Relaxed structures: amorphous Zr0.6Ca0.4O0.97N0.42 on 4H-SiC

The learned potential PET-MAD made the insulator by melting and quenching. DFT then relaxed each cell, the stacks only partly.

A periodic stack with two interfaces, and hydrogen caps where the channel is cut (C120Ca16H24N20O46Si120Zr24), relaxed in r2SCAN:
370
Lattice="9.2284 5.328 0 -9.2284 5.328 0 0 0 45.829" pbc="T T T"
Si -1.51 2.7 0.009
Si 4.607 2.69 0.045
Si -3.101 5.342 0.01
Si 0.024 5.339 0.003
Si 6.143 5.315 0.042
Si -6.165 5.365 0.041
Si 3.074 5.406 0.023
C -3.097 1.799 0.576
C -0.003 1.786 0.631
C -7.7 4.48 0.636
C -4.634 4.451 0.626
C -1.535 4.47 0.631
C 1.555 4.453 0.608
C 4.597 4.481 0.647
C -3.076 7.119 0.637
C 0.011 7.13 0.57
C 3.038 7.163 0.61
C -1.545 9.751 0.582
C 3.068 1.796 0.656
Si -3.082 1.781 2.5
Si 0.004 1.777 2.51
Si 3.071 1.778 2.521
Si -7.692 4.445 2.511
Si -4.618 4.44 2.516
Si -1.537 4.446 2.512
Si 1.542 4.44 2.505
Si 4.61 4.446 2.525
Si -3.071 7.106 2.509
Si 0.003 7.111 2.483
Si 3.066 7.117 2.506
Si -1.538 9.757 2.495
C -1.538 0.888 3.142
C 1.538 0.888 3.142
C -6.152 3.552 3.142
C -3.076 3.552 3.142
C 0 3.552 3.142
C 3.076 3.552 3.142
C 6.152 3.552 3.142
C -4.614 6.216 3.142
C -1.538 6.216 3.142
C 1.538 6.216 3.142
C 4.614 6.216 3.142
C 0 8.88 3.142
Si -1.538 0.888 5.036
Si 1.538 0.888 5.036
Si -6.152 3.552 5.036
Si -3.076 3.552 5.036
Si 0 3.552 5.036
Si 3.076 3.552 5.036
Si 6.152 3.552 5.036
Si -4.614 6.216 5.036
Si -1.538 6.216 5.036
Si 1.538 6.216 5.036
Si 4.614 6.216 5.036
Si 0 8.88 5.036
C -3.076 1.776 5.666
C 0 1.776 5.666
C 3.076 1.776 5.666
C -7.69 4.44 5.666
C -4.614 4.44 5.666
C -1.538 4.44 5.666
C 1.538 4.44 5.666
C 4.614 4.44 5.666
C 7.69 4.44 5.666
C -3.076 7.104 5.666
C 0 7.104 5.666
C 3.076 7.104 5.666
Si -3.076 1.776 7.554
Si 0 1.776 7.554
Si 3.076 1.776 7.554
Si -7.69 4.44 7.554
Si -4.614 4.44 7.554
Si -1.538 4.44 7.554
Si 1.538 4.44 7.554
Si 4.614 4.44 7.554
Si 7.69 4.44 7.554
Si -3.076 7.104 7.554
Si 0 7.104 7.554
Si 3.076 7.104 7.554
C 0 0 8.178
C -4.614 2.664 8.178
C -1.538 2.664 8.178
C 1.538 2.664 8.178
C 4.614 2.664 8.178
C -6.152 5.328 8.178
C -3.076 5.328 8.178
C 0 5.328 8.178
C 3.076 5.328 8.178
C 6.152 5.328 8.178
C -1.538 7.992 8.178
C 1.538 7.992 8.178
Si 0 0 10.071
Si -4.614 2.664 10.071
Si -1.538 2.664 10.071
Si 1.538 2.664 10.071
Si 4.614 2.664 10.071
Si -6.152 5.328 10.071
Si -3.076 5.328 10.071
Si 0 5.328 10.071
Si 3.076 5.328 10.071
Si 6.152 5.328 10.071
Si -1.538 7.992 10.071
Si 1.538 7.992 10.071
C -3.076 1.776 10.702
C 0 1.776 10.702
C 3.076 1.776 10.702
C -7.69 4.44 10.702
C -4.614 4.44 10.702
C -1.538 4.44 10.702
C 1.538 4.44 10.702
C 4.614 4.44 10.702
C 7.69 4.44 10.702
C -3.076 7.104 10.702
C 0 7.104 10.702
C 3.076 7.104 10.702
H -3.076 1.776 11.772
H 0 1.776 11.772
H 3.076 1.776 11.772
H -7.69 4.44 11.772
H -4.614 4.44 11.772
H -1.538 4.44 11.772
H 1.538 4.44 11.772
H 4.614 4.44 11.772
H 7.69 4.44 11.772
H -3.076 7.104 11.772
H 0 7.104 11.772
H 3.076 7.104 11.772
H -3.076 1.776 15.632
H 0 1.776 15.632
H 3.076 1.776 15.632
H -7.69 4.44 15.632
H -4.614 4.44 15.632
H -1.538 4.44 15.632
H 1.538 4.44 15.632
H 4.614 4.44 15.632
H 7.69 4.44 15.632
H -3.076 7.104 15.632
H 0 7.104 15.632
H 3.076 7.104 15.632
C -3.076 1.776 16.702
C 0 1.776 16.702
C 3.076 1.776 16.702
C -7.69 4.44 16.702
C -4.614 4.44 16.702
C -1.538 4.44 16.702
C 1.538 4.44 16.702
C 4.614 4.44 16.702
C 7.69 4.44 16.702
C -3.076 7.104 16.702
C 0 7.104 16.702
C 3.076 7.104 16.702
Si 0 0 17.333
Si -4.614 2.664 17.333
Si -1.538 2.664 17.333
Si 1.538 2.664 17.333
Si 4.614 2.664 17.333
Si -6.152 5.328 17.333
Si -3.076 5.328 17.333
Si 0 5.328 17.333
Si 3.076 5.328 17.333
Si 6.152 5.328 17.333
Si -1.538 7.992 17.333
Si 1.538 7.992 17.333
C 0 0 19.227
C -4.614 2.664 19.227
C -1.538 2.664 19.227
C 1.538 2.664 19.227
C 4.614 2.664 19.227
C -6.152 5.328 19.227
C -3.076 5.328 19.227
C 0 5.328 19.227
C 3.076 5.328 19.227
C 6.152 5.328 19.227
C -1.538 7.992 19.227
C 1.538 7.992 19.227
Si -3.076 1.776 19.85
Si 0 1.776 19.85
Si 3.076 1.776 19.85
Si -7.69 4.44 19.85
Si -4.614 4.44 19.85
Si -1.538 4.44 19.85
Si 1.538 4.44 19.85
Si 4.614 4.44 19.85
Si 7.69 4.44 19.85
Si -3.076 7.104 19.85
Si 0 7.104 19.85
Si 3.076 7.104 19.85
C -3.076 1.776 21.738
C 0 1.776 21.738
C 3.076 1.776 21.738
C -7.69 4.44 21.738
C -4.614 4.44 21.738
C -1.538 4.44 21.738
C 1.538 4.44 21.738
C 4.614 4.44 21.738
C 7.69 4.44 21.738
C -3.076 7.104 21.738
C 0 7.104 21.738
C 3.076 7.104 21.738
Si -1.538 0.888 22.368
Si 1.538 0.888 22.368
Si -6.152 3.552 22.368
Si -3.076 3.552 22.368
Si 0 3.552 22.368
Si 3.076 3.552 22.368
Si 6.152 3.552 22.368
Si -4.614 6.216 22.368
Si -1.538 6.216 22.368
Si 1.538 6.216 22.368
Si 4.614 6.216 22.368
Si 0 8.88 22.368
C -1.538 0.888 24.262
C 1.538 0.888 24.262
C -6.152 3.552 24.262
C -3.076 3.552 24.262
C 0 3.552 24.262
C 3.076 3.552 24.262
C 6.152 3.552 24.262
C -4.614 6.216 24.262
C -1.538 6.216 24.262
C 1.538 6.216 24.262
C 4.614 6.216 24.262
C 0 8.88 24.262
Si -7.691 4.441 24.85
Si -4.603 4.446 24.841
Si 3.071 7.086 24.845
Si -3.058 1.771 24.87
Si 0.001 1.789 24.886
Si 3.076 1.776 24.902
Si 1.53 4.423 24.93
Si 4.612 4.429 24.913
Si 7.677 4.434 24.885
Si -3.068 7.1 24.934
Si -0.004 7.094 24.927
Si -1.53 4.431 24.954
C -4.597 4.414 26.742
C 1.544 9.755 26.748
C -3.031 1.752 26.78
C 0 1.772 26.794
C 1.511 4.386 26.822
C 4.61 4.411 26.787
C 7.662 4.44 26.829
C -6.148 7.062 26.769
C -3.07 7.087 26.845
C 0.015 7.089 26.816
C 3.085 7.061 26.757
C -1.529 4.394 26.86
Si 4.65 7.944 26.97
Si -0.003 10.652 27.072
Si -6.136 5.298 27.385
Si -3.051 5.284 27.444
Si 3.051 5.256 27.397
Si 1.568 7.987 27.417
Si 1.556 2.585 27.479
Si 6.097 5.345 27.519
Si -4.653 7.96 27.472
Si -1.507 7.992 27.494
Si -0.01 5.299 27.561
Si -1.518 2.613 27.66
O -6.019 5.097 28.964
O 2.994 5.205 29.016
O 1.576 2.386 29.088
O -3.164 5.269 29.079
N 1.785 8.061 29.076
N 4.469 2.62 29.194
N 5.966 5.486 29.191
N -1.45 8.085 29.217
N -1.474 2.418 29.317
N -0.024 5.387 29.277
Ca -5.437 3.212 29.974
Zr -3.07 7.178 30.113
Zr 0.309 7.26 30.054
Zr 4.585 4.515 30.19
Ca 1.449 4.12 30.418
Ca -1.748 4.217 30.62
Ca -6.456 6.449 30.563
Ca 7.642 5.855 30.739
O 5.764 3.339 31.459
O -2.748 5.992 31.718
O -5.849 4.36 31.804
N 3.371 5.182 31.804
N 0.842 7.365 32.075
O 0.157 10.293 32.321
O 0.173 4.636 32.535
O 2.89 1.969 32.623
Zr 1.775 9.115 32.821
O 6.615 5.65 32.967
Ca -1.26 7.038 33.036
O -2.448 3.231 33.053
Zr 2.058 5.802 33.091
Ca 4.437 3.561 33.296
Ca -4.041 5.062 33.412
Zr -0.855 3.792 34.004
Zr 8.136 5.187 34.05
O 2.896 7.529 33.964
O 0.171 1.891 34.324
Ca 5.426 7.027 34.286
O 2.433 4.327 34.429
Zr 2.276 1.497 34.455
O -1.999 5.544 34.623
N -7.226 4.766 34.703
N -1.616 8.615 34.722
O -4.725 6.942 34.897
O -4.309 3.72 35.38
N 7.396 6.215 35.811
Zr -2.848 7.407 35.77
Zr 3.096 8.574 35.83
O -0.512 3.756 36.17
O 1.887 2.125 36.399
O 3.543 6.64 36.455
Ca 2.034 4.639 36.588
Zr -0.158 1.897 36.661
Ca -2.608 4.379 36.784
O 5.392 3.545 36.856
Zr 6.702 5.034 37.386
N -2.12 6.505 37.508
Ca -5.54 7.333 37.793
O 3.043 8.842 37.9
O 1.364 6.36 37.958
Zr -0.44 7.311 38.21
O -1.028 9.265 38.286
O -1.031 1.371 38.453
Zr 3.568 6.933 38.547
N 5.475 6.128 38.578
O 2.234 3.791 38.754
O -2.187 3.864 38.891
O -7.119 5.917 38.952
O -4.387 5.856 39.287
Zr -2.706 2.094 39.726
Zr -5.905 4.605 39.836
Ca 0.152 10.535 39.776
Zr 1.256 5.169 39.93
O -4.607 2.943 39.968
Zr -2.411 5.551 39.967
N -0.539 6.416 39.993
O 2.738 6.372 40.358
Ca 2.415 2.247 40.511
O 1.666 9.14 41.156
O 6.567 6.481 41.524
N 0.519 1.171 41.634
O -1.708 4.245 41.606
O -5.915 5.67 41.629
O 4.147 3.024 41.731
N 1.396 4.109 41.673
O -2.888 6.734 41.75
Ca 2.599 7.285 42.54
Zr 0.023 2.848 42.634
Ca 6.312 3.672 42.647
Zr -7.746 5.1 42.804
Zr -4.63 6.443 43.005
Zr 2.937 3.84 43.145
Zr -1.573 5.79 43.063
Zr -3.052 1.822 43.353
N -1.495 2.693 44.125
N 1.553 2.656 44.067
N -3.174 5.361 44.118
O -1.573 7.788 44.083
O 4.505 7.976 44.12
O 1.541 8.304 44.104
N 4.559 2.77 44.178
O 0.023 5.304 44.183
O 6.122 5.331 44.196
O -6.127 5.424 44.208
O 3.11 5.556 44.179
O 0.021 10.63 44.19
Si -1.545 7.96 45.739
Si 1.514 8.082 45.733
Si -0.012 0.014 45.813
Si -4.674 2.704 45.807
Si 1.536 2.658 45.794

A periodic stack with two interfaces, and hydrogen caps where the channel is cut (C120Ca16H24N20O46Si120Zr24), relaxed in r2SCAN:
370
Lattice="9.2284 5.328 0 -9.2284 5.328 0 0 0 44.9955" pbc="T T T"
Si 1.51 2.66 0
Si 1.538 7.968 0.05
Si 0.002 10.611 0.043
Si -1.543 7.989 0.47
C -0.007 1.739 0.634
C -4.642 4.425 0.553
C -1.553 4.412 0.583
C 1.5 4.445 0.607
C 4.581 4.403 0.623
C -6.17 7.085 0.587
C -3.092 7.079 0.592
C 3.076 7.079 0.608
C 6.133 7.075 0.591
C 1.538 9.743 0.641
C 7.679 4.441 0.699
C -0.005 7.079 0.665
Si 0.003 1.77 2.508
Si 3.072 1.773 2.48
Si -7.678 4.442 2.513
Si -4.62 4.432 2.463
Si -1.541 4.428 2.479
Si 1.529 4.438 2.494
Si 4.6 4.433 2.5
Si -3.089 7.094 2.543
Si 3.086 7.102 2.498
Si 6.142 7.102 2.485
Si 7.689 4.452 2.583
Si 0.008 7.092 2.571
C -1.538 0.888 3.142
C 1.538 0.888 3.142
C -6.152 3.552 3.142
C -3.076 3.552 3.142
C 0 3.552 3.142
C 3.076 3.552 3.142
C 6.152 3.552 3.142
C -4.614 6.216 3.142
C -1.538 6.216 3.142
C 1.538 6.216 3.142
C 4.614 6.216 3.142
C 0 8.88 3.142
Si -1.538 0.888 5.036
Si 1.538 0.888 5.036
Si -6.152 3.552 5.036
Si -3.076 3.552 5.036
Si 0 3.552 5.036
Si 3.076 3.552 5.036
Si 6.152 3.552 5.036
Si -4.614 6.216 5.036
Si -1.538 6.216 5.036
Si 1.538 6.216 5.036
Si 4.614 6.216 5.036
Si 0 8.88 5.036
C -3.076 1.776 5.666
C 0 1.776 5.666
C 3.076 1.776 5.666
C -7.69 4.44 5.666
C -4.614 4.44 5.666
C -1.538 4.44 5.666
C 1.538 4.44 5.666
C 4.614 4.44 5.666
C 7.69 4.44 5.666
C -3.076 7.104 5.666
C 0 7.104 5.666
C 3.076 7.104 5.666
Si -3.076 1.776 7.554
Si 0 1.776 7.554
Si 3.076 1.776 7.554
Si -7.69 4.44 7.554
Si -4.614 4.44 7.554
Si -1.538 4.44 7.554
Si 1.538 4.44 7.554
Si 4.614 4.44 7.554
Si 7.69 4.44 7.554
Si -3.076 7.104 7.554
Si 0 7.104 7.554
Si 3.076 7.104 7.554
C 0 0 8.178
C -4.614 2.664 8.178
C -1.538 2.664 8.178
C 1.538 2.664 8.178
C 4.614 2.664 8.178
C -6.152 5.328 8.178
C -3.076 5.328 8.178
C 0 5.328 8.178
C 3.076 5.328 8.178
C 6.152 5.328 8.178
C -1.538 7.992 8.178
C 1.538 7.992 8.178
Si 0 0 10.071
Si -4.614 2.664 10.071
Si -1.538 2.664 10.071
Si 1.538 2.664 10.071
Si 4.614 2.664 10.071
Si -6.152 5.328 10.071
Si -3.076 5.328 10.071
Si 0 5.328 10.071
Si 3.076 5.328 10.071
Si 6.152 5.328 10.071
Si -1.538 7.992 10.071
Si 1.538 7.992 10.071
C -3.076 1.776 10.702
C 0 1.776 10.702
C 3.076 1.776 10.702
C -7.69 4.44 10.702
C -4.614 4.44 10.702
C -1.538 4.44 10.702
C 1.538 4.44 10.702
C 4.614 4.44 10.702
C 7.69 4.44 10.702
C -3.076 7.104 10.702
C 0 7.104 10.702
C 3.076 7.104 10.702
H -3.076 1.776 11.772
H 0 1.776 11.772
H 3.076 1.776 11.772
H -7.69 4.44 11.772
H -4.614 4.44 11.772
H -1.538 4.44 11.772
H 1.538 4.44 11.772
H 4.614 4.44 11.772
H 7.69 4.44 11.772
H -3.076 7.104 11.772
H 0 7.104 11.772
H 3.076 7.104 11.772
H -3.076 1.776 15.632
H 0 1.776 15.632
H 3.076 1.776 15.632
H -7.69 4.44 15.632
H -4.614 4.44 15.632
H -1.538 4.44 15.632
H 1.538 4.44 15.632
H 4.614 4.44 15.632
H 7.69 4.44 15.632
H -3.076 7.104 15.632
H 0 7.104 15.632
H 3.076 7.104 15.632
C -3.076 1.776 16.702
C 0 1.776 16.702
C 3.076 1.776 16.702
C -7.69 4.44 16.702
C -4.614 4.44 16.702
C -1.538 4.44 16.702
C 1.538 4.44 16.702
C 4.614 4.44 16.702
C 7.69 4.44 16.702
C -3.076 7.104 16.702
C 0 7.104 16.702
C 3.076 7.104 16.702
Si 0 0 17.333
Si -4.614 2.664 17.333
Si -1.538 2.664 17.333
Si 1.538 2.664 17.333
Si 4.614 2.664 17.333
Si -6.152 5.328 17.333
Si -3.076 5.328 17.333
Si 0 5.328 17.333
Si 3.076 5.328 17.333
Si 6.152 5.328 17.333
Si -1.538 7.992 17.333
Si 1.538 7.992 17.333
C 0 0 19.227
C -4.614 2.664 19.227
C -1.538 2.664 19.227
C 1.538 2.664 19.227
C 4.614 2.664 19.227
C -6.152 5.328 19.227
C -3.076 5.328 19.227
C 0 5.328 19.227
C 3.076 5.328 19.227
C 6.152 5.328 19.227
C -1.538 7.992 19.227
C 1.538 7.992 19.227
Si -3.076 1.776 19.85
Si 0 1.776 19.85
Si 3.076 1.776 19.85
Si -7.69 4.44 19.85
Si -4.614 4.44 19.85
Si -1.538 4.44 19.85
Si 1.538 4.44 19.85
Si 4.614 4.44 19.85
Si 7.69 4.44 19.85
Si -3.076 7.104 19.85
Si 0 7.104 19.85
Si 3.076 7.104 19.85
C -3.076 1.776 21.738
C 0 1.776 21.738
C 3.076 1.776 21.738
C -7.69 4.44 21.738
C -4.614 4.44 21.738
C -1.538 4.44 21.738
C 1.538 4.44 21.738
C 4.614 4.44 21.738
C 7.69 4.44 21.738
C -3.076 7.104 21.738
C 0 7.104 21.738
C 3.076 7.104 21.738
Si -1.538 0.888 22.369
Si 1.538 0.888 22.369
Si -6.152 3.552 22.369
Si -3.076 3.552 22.369
Si 0 3.552 22.369
Si 3.076 3.552 22.369
Si 6.152 3.552 22.369
Si -4.614 6.216 22.369
Si -1.538 6.216 22.369
Si 1.538 6.216 22.369
Si 4.614 6.216 22.369
Si 0 8.88 22.369
C -1.538 0.888 24.262
C 1.538 0.888 24.262
C -6.152 3.552 24.262
C -3.076 3.552 24.262
C 0 3.552 24.262
C 3.076 3.552 24.262
C 6.152 3.552 24.262
C -4.614 6.216 24.262
C -1.538 6.216 24.262
C 1.538 6.216 24.262
C 4.614 6.216 24.262
C 0 8.88 24.262
Si -4.602 4.437 24.847
Si 1.525 9.762 24.841
Si -0.005 1.783 24.891
Si 3.076 1.787 24.865
Si -1.535 4.442 24.896
Si 1.538 4.445 24.916
Si 4.622 4.44 24.931
Si 7.693 4.445 24.926
Si -3.062 7.112 24.932
Si 0.005 7.106 24.916
Si 3.079 7.102 24.882
Si 6.155 7.098 24.893
C -7.697 4.45 26.725
C 3.102 7.139 26.741
C -3.06 1.791 26.765
C 0.01 1.804 26.76
C 3.083 1.795 26.834
C -1.536 4.44 26.762
C 4.626 4.448 26.836
C -4.588 4.456 26.787
C 1.56 4.459 26.806
C 7.715 4.47 26.81
C 0.027 7.125 26.788
C -3.053 7.119 26.851
Si -6.159 5.32 27.015
Si 0.026 0.05 27.438
Si -4.589 2.658 27.357
Si -1.523 2.668 27.387
Si 1.505 2.695 27.437
Si -3.031 5.334 27.438
Si -0.004 5.343 27.44
Si 3.094 5.39 27.424
Si 1.572 8.011 27.423
Si 4.644 2.681 27.502
Si 6.179 5.363 27.484
Si -1.482 8.032 27.496
O -1.521 2.603 29.04
O -4.527 2.761 29.009
O 3.075 5.64 29.03
O 1.499 2.637 29.076
O -3.03 5.192 29.098
N -0.132 5.305 29.109
N -8.992 5.447 29.123
O 6.18 5.446 29.085
O -4.673 7.922 29.148
N 1.686 8.208 29.107
N -1.433 8.062 29.221
Ca -6.215 6.701 30.212
Zr -1.389 6.199 30.277
Zr 3.168 7.397 30.335
Zr 0.212 9.088 30.283
Zr -2.959 3.336 30.407
Ca 6 3.812 30.378
Ca 1.642 4.64 30.432
Zr -0.072 1.673 30.563
O -4.584 2.982 31.599
O -2.501 4.909 31.624
O 3.425 5.852 31.608
O -1.67 2.336 31.652
O 1.3 2.774 31.66
O 0.093 5.818 31.725
N -9.038 5.374 31.853
O -1.46 8.139 31.864
N 1.741 8.252 31.889
O -5.919 5.983 32.337
Ca -0.622 4.098 32.957
Zr -7.411 4.683 32.985
Zr 0.015 7.403 33.025
Ca -4.179 4.74 33.09
Zr 3.81 6.884 33.388
Ca 2.661 2.666 33.543
Ca 7.661 5.434 33.613
O 5.675 6.69 33.995
N 2.939 5.253 34.323
N -5.919 3.511 34.381
O 0.422 9.116 34.354
O 0.677 3.344 34.621
N -0.364 6.147 34.577
O -4.689 7.465 35.026
O -3.429 4.882 35.31
O -2.399 9.244 35.291
N -7.196 6.008 35.352
Zr 1.344 5.345 35.499
O -1.026 1.133 35.748
Ca -2.293 6.981 35.691
Ca -3.113 2.557 35.895
Ca 4.416 4.264 35.923
Zr -5.159 5.741 35.941
Zr 1.884 8.869 35.887
Zr 0.787 2.038 36.114
N 2.007 6.981 36.676
O 1.97 3.834 36.869
Zr 7.442 4.906 36.856
O 5.687 5.847 37.007
O -5.845 4.221 37.319
O -1.864 3.364 37.798
O -4.421 6.469 37.792
O -2.208 8.514 38.125
O 0.901 1.974 38.2
N 0.792 9.123 38.179
O 4.192 4.195 38.465
Zr 2.29 7.547 38.594
Ca -3.749 4.341 38.658
Zr 2.095 3.801 38.941
Ca -6.852 5.584 38.948
O 4.395 7.572 38.93
N 7.495 5.778 38.964
Zr 5.378 5.759 39.134
Zr -0.946 2.367 39.194
Zr -3.926 7.836 39.256
O 1.801 5.753 39.406
Zr -0.607 9.396 39.577
N 3.218 2.378 40.29
N 0.443 3.462 40.468
O -4.969 4.647 40.519
O -2.648 2.675 40.607
O 5.985 4.092 40.583
O -3.084 6.635 40.607
N -8.581 5.644 40.748
O 2.424 8.163 40.857
O 4.276 6.043 40.962
O -0.295 8.298 41.239
Zr 4.491 8.059 41.264
Zr 1.536 2.093 41.523
Ca 1.539 6.184 41.821
Ca -1.446 4.244 42.011
Ca 7.643 6.128 42.039
Zr -4.643 6.049 42.083
Zr 1.371 9.51 42.136
Zr 4.671 4.431 42.264
Ca -2.039 7.649 42.399
N -6.349 5.311 43.127
N -3.113 5.408 43.191
N -4.592 7.881 43.185
N 6.198 5.033 43.32
O 3.066 5.257 43.332
O -0.106 5.528 43.303
O 4.579 7.952 43.262
O -1.485 2.542 43.355
O 1.444 2.738 43.385
O 1.443 7.897 43.432
O -0.064 10.421 43.421
Si -6.199 5.318 44.874
Si -3.09 5.279 44.887
Si -0.04 5.32 44.921
Si -4.648 7.965 44.906
Si 4.603 7.968 44.91
Si -1.539 2.613 44.967
Si 3.047 5.299 44.98
Si 6.122 5.276 44.988
